Relaxed surfaces of Ba8Pd8O23 (P-1)

Miller indices refer to the conventional cell with roughly a = 10.7 Å, b = 11.3 Å, c = 9.9 Å, alpha = 90.0°, beta = 90.2°, gamma = 90.0°. A slab's termination, or an adsorbate's site, needn't be the most stable one. Unless it was free, the lattice is the bulk crystal's, which may come from another functional.

A (001) slab with CO added as an adsorbate (16 Ba, 1 C, 47 O and 16 Pd atoms), relaxed in r2SCAN with the first 39 atoms held:
80
Lattice="10.7211 0 0 0.0099 11.3792 0 0 0 23.9866" pbc="T T F"
O 7.246 1.385 6.71
O 6.142 7.079 6.739
Ba 6.708 4.216 6.842
O 0.768 7.084 6.786
Ba 1.192 4.372 6.904
Ba 1.19 9.799 6.904
Ba 6.709 9.952 6.852
O 4.618 0.043 7.536
O 9.981 0.038 7.527
O 4.626 2.742 7.527
O 9.98 2.742 7.511
O 3.393 5.748 7.564
O 8.793 5.748 7.563
O 3.394 8.414 7.558
O 8.79 8.43 7.567
Pd 0.603 1.395 8.216
Pd 3.239 1.397 8.176
Pd 5.93 1.39 8.238
Pd 8.625 1.389 8.19
Pd 4.771 7.083 8.215
Pd 2.103 7.084 8.296
Pd 7.459 7.087 8.253
Pd 10.122 7.091 8.267
O 1.932 0.058 8.902
O 1.933 2.742 8.893
O 7.304 0.068 8.97
O 7.299 2.719 8.952
O 0.725 5.772 9.045
O 6.1 5.765 8.978
O 0.728 8.408 9.039
O 6.096 8.405 8.97
O 4.669 1.4 9.81
O 9.848 1.392 9.798
O 3.464 7.085 9.779
O 8.787 7.098 9.786
Ba 4.055 4.216 9.949
Ba 9.353 4.228 9.958
Ba 4.001 9.971 9.961
Ba 9.357 9.969 10.033
Ba 1.343 1.397 11.437
Ba 6.723 1.4 11.53
Ba 1.344 7.182 11.508
Ba 6.669 7.187 11.542
O 1.929 4.29 11.694
O 7.249 4.302 11.71
O 0.785 9.998 11.718
O 6.067 9.988 11.681
O 9.988 2.981 12.437
O 9.99 5.616 12.429
O 4.617 2.984 12.525
O 4.615 5.623 12.516
O 3.394 8.672 12.509
O 3.39 11.32 12.493
O 8.776 8.63 12.646
O 8.777 11.347 12.639
Pd 0.594 4.299 13.202
Pd 3.254 4.303 13.232
Pd 8.611 4.305 13.181
Pd 4.758 9.998 13.223
Pd 5.944 4.305 13.278
Pd 2.077 10 13.282
Pd 7.424 9.991 13.384
Pd 10.127 9.994 13.38
O 1.914 2.956 13.914
O 7.328 2.975 13.929
O 1.912 5.646 13.915
O 7.329 5.639 13.922
O 0.76 8.649 14.015
O 6.037 8.655 13.97
O 0.757 11.347 14.004
O 6.046 11.336 13.962
Ba 3.965 1.432 14.639
Ba 9.578 1.662 14.632
Ba 9.574 6.946 14.629
Ba 3.964 7.179 14.648
O 4.566 4.31 14.749
O 9.955 4.305 14.694
O 3.452 10.003 14.756
C 8.756 9.995 14.847
O 8.767 9.999 16.031

A (001) slab with CO added as an adsorbate (16 Ba, 1 C, 47 O and 16 Pd atoms), relaxed in r2SCAN with the first 39 atoms held:
80
Lattice="10.7211 0 0 0.0099 11.3792 0 0 0 23.9866" pbc="T T F"
O 7.246 1.385 6.71
O 6.142 7.079 6.739
Ba 6.708 4.216 6.842
O 0.768 7.084 6.786
Ba 1.192 4.372 6.904
Ba 1.19 9.799 6.904
Ba 6.709 9.952 6.852
O 4.618 0.043 7.536
O 9.981 0.038 7.527
O 4.626 2.742 7.527
O 9.98 2.742 7.511
O 3.393 5.748 7.564
O 8.793 5.748 7.563
O 3.394 8.414 7.558
O 8.79 8.43 7.567
Pd 0.603 1.395 8.216
Pd 3.239 1.397 8.176
Pd 5.93 1.39 8.238
Pd 8.625 1.389 8.19
Pd 4.771 7.083 8.215
Pd 2.103 7.084 8.296
Pd 7.459 7.087 8.253
Pd 10.122 7.091 8.267
O 1.932 0.058 8.902
O 1.933 2.742 8.893
O 7.304 0.068 8.97
O 7.299 2.719 8.952
O 0.725 5.772 9.045
O 6.1 5.765 8.978
O 0.728 8.408 9.039
O 6.096 8.405 8.97
O 4.669 1.4 9.81
O 9.848 1.392 9.798
O 3.464 7.085 9.779
O 8.787 7.098 9.786
Ba 4.055 4.216 9.949
Ba 9.353 4.228 9.958
Ba 4.001 9.971 9.961
Ba 9.357 9.969 10.033
Ba 1.565 1.483 11.379
Ba 1.433 7.018 11.525
Ba 6.725 1.241 11.581
O 5.836 9.905 11.65
O 2.001 4.27 11.707
O 7.327 4.252 11.747
Ba 6.817 7.235 11.782
O 0.907 10.268 11.899
O 10.079 2.838 12.428
O 4.676 2.976 12.494
O 10.043 5.489 12.517
O 4.707 5.622 12.556
O 3.371 8.703 12.564
O 8.767 10.985 12.63
O 3.333 11.369 12.806
Pd 10.115 9.478 12.968
Pd 8.687 4.15 13.222
Pd 0.661 4.159 13.235
Pd 3.327 4.266 13.236
Pd 6.025 4.249 13.284
Pd 4.763 10.024 13.279
Pd 2.07 9.907 13.44
O 8.6 8.383 13.596
O 0.843 8.342 13.786
Pd 7.429 9.945 13.839
O 7.348 2.829 13.912
O 2.048 2.865 13.88
O 6.004 0.003 13.996
O 1.943 5.535 13.982
O 7.44 5.489 13.999
O 5.901 8.688 14.221
Ba 9.552 1.276 14.476
O 10.035 4.029 14.716
Ba 4.009 7.047 14.715
O 4.638 4.29 14.764
Ba 4.24 1.653 14.865
Ba 9.833 6.694 14.874
O 1.227 11.178 14.969
O 3.014 9.914 15.312
C 2.243 10.911 15.755
O 2.529 0.193 16.751

A (001) slab (16 Ba, 46 O and 16 Pd atoms), relaxed in HSE06+D4 with the first 39 atoms held:
78
Lattice="10.7211 0 0 0.0099 11.3792 0 0 0 23.9866" pbc="T T F"
O 7.246 1.385 6.71
O 6.142 7.079 6.739
Ba 6.708 4.216 6.842
O 0.768 7.084 6.786
Ba 1.192 4.372 6.904
Ba 1.19 9.799 6.904
Ba 6.709 9.952 6.852
O 4.618 0.043 7.536
O 9.981 0.038 7.527
O 4.626 2.742 7.527
O 9.98 2.742 7.511
O 3.393 5.748 7.564
O 8.793 5.748 7.563
O 3.394 8.414 7.558
O 8.79 8.43 7.567
Pd 0.603 1.395 8.216
Pd 3.239 1.397 8.176
Pd 5.93 1.39 8.238
Pd 8.625 1.389 8.19
Pd 4.771 7.083 8.215
Pd 2.103 7.084 8.296
Pd 7.459 7.087 8.253
Pd 10.122 7.091 8.267
O 1.932 0.058 8.902
O 1.933 2.742 8.893
O 7.304 0.068 8.97
O 7.299 2.719 8.952
O 0.725 5.772 9.045
O 6.1 5.765 8.978
O 0.728 8.408 9.039
O 6.096 8.405 8.97
O 4.669 1.4 9.81
O 9.848 1.392 9.798
O 3.464 7.085 9.779
O 8.787 7.098 9.786
Ba 4.055 4.216 9.949
Ba 9.353 4.228 9.958
Ba 4.001 9.971 9.961
Ba 9.357 9.969 10.033
Ba 1.375 1.422 11.407
Ba 6.728 1.409 11.511
Ba 1.376 7.16 11.487
Ba 6.691 7.178 11.524
O 6.017 9.989 11.647
O 1.988 4.295 11.678
O 7.309 4.306 11.693
O 0.828 10.001 11.654
O 10.049 3.005 12.412
O 10.049 5.601 12.406
O 4.677 3.009 12.491
O 4.676 5.605 12.483
O 3.379 8.688 12.482
O 3.375 11.31 12.464
O 8.745 11.322 12.641
O 8.745 8.664 12.651
Pd 8.669 4.307 13.144
Pd 0.652 4.302 13.166
Pd 3.314 4.306 13.186
Pd 6.002 4.308 13.229
Pd 2.063 10.003 13.231
Pd 4.737 10.001 13.184
Pd 7.409 9.995 13.302
Pd 10.101 9.998 13.259
O 1.981 2.986 13.857
O 7.384 2.999 13.87
O 1.978 5.623 13.858
O 7.385 5.62 13.865
O 0.733 8.662 13.911
O 6.016 8.665 13.898
O 0.732 11.343 13.897
O 6.023 11.335 13.888
Ba 9.584 1.619 14.52
Ba 9.58 6.995 14.522
Ba 3.992 1.431 14.561
O 10.01 4.307 14.627
Ba 3.998 7.185 14.57
O 4.628 4.313 14.678
O 3.432 10.008 14.687

A (001) slab with H2O added as an adsorbate (16 Ba, 2 H, 47 O and 16 Pd atoms), relaxed in HSE06+D4 with the first 39 atoms held:
81
Lattice="10.7211 0 0 0.0099 11.3792 0 0 0 23.9866" pbc="T T F"
O 7.246 1.385 6.71
O 6.142 7.079 6.739
Ba 6.708 4.216 6.842
O 0.768 7.084 6.786
Ba 1.192 4.372 6.904
Ba 1.19 9.799 6.904
Ba 6.709 9.952 6.852
O 4.618 0.043 7.536
O 9.981 0.038 7.527
O 4.626 2.742 7.527
O 9.98 2.742 7.511
O 3.393 5.748 7.564
O 8.793 5.748 7.563
O 3.394 8.414 7.558
O 8.79 8.43 7.567
Pd 0.603 1.395 8.216
Pd 3.239 1.397 8.176
Pd 5.93 1.39 8.238
Pd 8.625 1.389 8.19
Pd 4.771 7.083 8.215
Pd 2.103 7.084 8.296
Pd 7.459 7.087 8.253
Pd 10.122 7.091 8.267
O 1.932 0.058 8.902
O 1.933 2.742 8.893
O 7.304 0.068 8.97
O 7.299 2.719 8.952
O 0.725 5.772 9.045
O 6.1 5.765 8.978
O 0.728 8.408 9.039
O 6.096 8.405 8.97
O 4.669 1.4 9.81
O 9.848 1.392 9.798
O 3.464 7.085 9.779
O 8.787 7.098 9.786
Ba 4.055 4.216 9.949
Ba 9.353 4.228 9.958
Ba 4.001 9.971 9.961
Ba 9.357 9.969 10.033
Ba 1.368 1.427 11.413
Ba 6.735 1.418 11.514
Ba 1.383 7.162 11.492
Ba 6.689 7.18 11.516
O 0.85 10.011 11.647
O 6.019 10 11.636
O 1.98 4.293 11.677
O 7.308 4.318 11.686
O 10.041 3.017 12.423
O 10.041 5.607 12.404
O 4.674 3.015 12.499
O 4.661 5.613 12.467
O 3.4 8.694 12.477
O 3.387 11.316 12.471
O 8.765 8.676 12.629
O 8.761 11.335 12.652
Pd 8.665 4.325 13.144
Pd 0.645 4.314 13.167
Pd 3.307 4.315 13.183
Pd 5.992 4.331 13.218
Pd 2.079 10.003 13.227
Pd 4.749 10.001 13.179
Pd 10.12 10.007 13.25
Pd 7.428 9.994 13.279
O 1.977 5.638 13.849
O 7.379 5.645 13.85
O 1.971 2.998 13.866
O 7.368 3.026 13.861
O 0.746 8.66 13.895
O 6.03 8.66 13.872
O 0.761 11.341 13.899
O 6.037 11.336 13.876
Ba 9.577 7.015 14.529
Ba 3.943 1.436 14.601
Ba 9.662 1.625 14.597
O 10.004 4.334 14.627
Ba 4.012 7.181 14.581
O 4.623 4.339 14.668
O 3.445 10.002 14.684
H 6.683 0.68 15.249
H 7.024 2.173 15.289
O 7.014 1.376 15.87
